Relaxed surfaces of K5Tl3O (Immm)

Miller indices refer to the conventional cell with roughly a = 16.3 Å, b = 8.2 Å, c = 9.4 Å. A slab's termination, or an adsorbate's site, needn't be the most stable one. Unless it was free, the lattice is the bulk crystal's, which may come from another functional.

A (100) slab (20 K, 4 O and 12 Tl atoms), relaxed in r2SCAN+rVV10:
36
Lattice="7.9152 0 0 0 9.3709 0 0 0 30.6719" pbc="T T F"
K 2.095 0 7.878
K 5.82 0 7.878
O 0 0 9.182
K 0 2.626 9.387
K 0 6.745 9.387
Tl 3.958 2.958 9.62
Tl 3.958 6.413 9.62
K 1.822 0 11.302
K 6.093 0 11.302
Tl 2.18 4.685 11.469
Tl 5.735 4.685 11.469
O 0 0 13.143
Tl 3.958 2.831 13.14
Tl 3.958 6.54 13.14
K 0 2.521 13.323
K 0 6.85 13.323
K 1.854 0 14.877
K 6.061 0 14.877
K 2.103 4.685 15.795
K 5.812 4.685 15.795
K 3.958 2.164 17.349
K 3.958 7.207 17.349
Tl 0 1.855 17.532
O 3.958 4.685 17.529
Tl 0 7.516 17.532
Tl 1.778 0 19.203
Tl 6.138 0 19.203
K 2.136 4.685 19.37
K 5.779 4.685 19.37
Tl 0 1.728 21.052
Tl 0 7.643 21.052
K 3.958 2.059 21.285
K 3.958 7.311 21.285
O 3.958 4.685 21.49
K 1.862 4.685 22.793
K 6.053 4.685 22.793

A (011) slab (20 K, 4 O and 12 Tl atoms), relaxed in r2SCAN+rVV10:
36
Lattice="10.0538 0 0 -2.5709 9.7195 0 0 0 24.8547" pbc="T T F"
K 2.996 0.45 7.878
K 6.431 1.528 7.893
K -0.331 3.011 7.878
K -0.168 6.608 7.893
K 6.743 8.759 8.039
Tl 3.119 4.051 8.071
Tl 5.989 5.042 8.448
Tl 3.343 7.079 8.448
O 8.574 1.237 9.203
O -0.997 8.605 9.203
Tl 4.273 2.699 10.635
Tl 1.516 4.821 10.635
K 0.739 0.96 10.71
K 7.952 3.097 10.87
K 7.909 6.98 10.858
K 0.961 8.48 10.87
K 4.726 9.431 10.858
Tl 4.403 5.719 11.04
Tl 6.196 8.048 13.815
K 5.217 0.95 13.985
K 5.873 4.335 13.997
K -0.416 5.287 13.985
K 2.69 6.787 13.997
K 2.376 3.087 14.145
Tl 8.897 1.349 14.22
Tl -0.971 8.946 14.22
O 4.596 2.81 15.652
O 1.541 5.162 15.652
Tl 7.256 6.687 16.407
Tl 4.61 8.724 16.407
K 3.855 5.008 16.816
Tl 7.48 9.716 16.784
K 3.447 1.036 16.977
K 6.739 2.519 16.962
K 0.12 3.597 16.977
K 0.713 7.159 16.962

A (110) slab (20 K, 4 O and 12 Tl atoms), relaxed in r2SCAN+rVV10:
36
Lattice="9.3709 0 0 -4.6854 8.8953 0 0 0 29.8785" pbc="T T F"
K 0 4.022 8.183
K 2.412 1.209 8.46
K 6.959 1.209 8.46
O 0 1.494 8.78
K 4.685 7.817 9.67
Tl 0 7.769 9.789
Tl -1.838 5.55 10.805
Tl 1.838 5.55 10.805
K 0 2.22 11.165
K 4.685 3.085 11.519
Tl -1.817 8.746 12.127
Tl 1.817 8.746 12.127
Tl 0 6.461 13.091
K 4.685 6.217 13.352
K 2.182 3.645 14
K 7.189 3.645 14
O 4.685 3.698 14.024
K 4.685 1.354 14.915
K 0 0.498 14.964
O 4.685 7.05 15.854
K -2.182 7.102 15.879
K 2.182 7.102 15.879
K 4.685 4.53 16.526
Tl 0 4.287 16.788
Tl 1.817 2.001 17.751
Tl 7.554 2.001 17.751
K 4.685 7.662 18.36
K 0 8.527 18.713
Tl -1.838 5.197 19.073
Tl 1.838 5.197 19.073
Tl 0 2.978 20.089
K 4.685 2.93 20.208
O 4.685 0.358 21.098
K 2.274 0.643 21.418
K 7.097 0.643 21.418
K 0 6.725 21.695

A (310) slab (30 K, 6 O and 18 Tl atoms), relaxed in r2SCAN+rVV10 with the first 18 atoms held:
54
Lattice="9.3709 0 0 -4.6854 14.2978 0 0 0 27.9695" pbc="T T F"
K 0 1.853 12.19
Tl 2.871 4.624 12.544
Tl 6.5 4.624 12.544
K 0 7.341 12.811
Tl 4.685 7.063 12.997
O 0 9.924 13.34
K -2.517 9.941 13.365
K 2.517 9.941 13.365
K 0 12.407 13.714
K 4.685 13.072 14.256
K 2.517 1.241 14.605
K 6.854 1.241 14.605
O 0 1.257 14.629
Tl 4.685 4.119 14.973
K 0 3.841 15.159
Tl 2.871 6.558 15.426
Tl 6.5 6.558 15.426
K 0 9.329 15.779
K 0 8.854 7.633
K 2.391 1.647 7.795
K 6.979 1.647 7.795
Tl -3.027 11.133 8.255
Tl 3.027 11.133 8.255
K 0 13.402 8.507
O 4.685 1.731 8.652
Tl 4.685 13.69 8.78
K 4.685 4.162 9.312
K 0 5.284 10.031
O 0 7.803 9.984
K -2.584 7.907 10.072
K 2.584 7.907 10.072
K 0 10.352 10.802
Tl 4.685 10.85 10.878
Tl -2.77 13.169 11.113
Tl 2.77 13.169 11.113
K 4.685 1.416 11.16
K 4.685 9.766 16.81
Tl -1.915 12.31 16.857
Tl 1.915 12.31 16.857
Tl 4.685 0.331 17.092
K 0 0.83 17.168
K 2.584 3.275 17.898
K 6.787 3.275 17.898
K 0 5.897 17.938
O 0 3.379 17.985
K 4.685 7.02 18.657
Tl 0 11.789 19.19
O 4.685 9.451 19.317
K 4.685 12.077 19.462
Tl 3.027 0.049 19.714
Tl 6.344 0.049 19.714
K -2.391 9.535 20.175
K 2.391 9.535 20.175
K 0 2.328 20.336
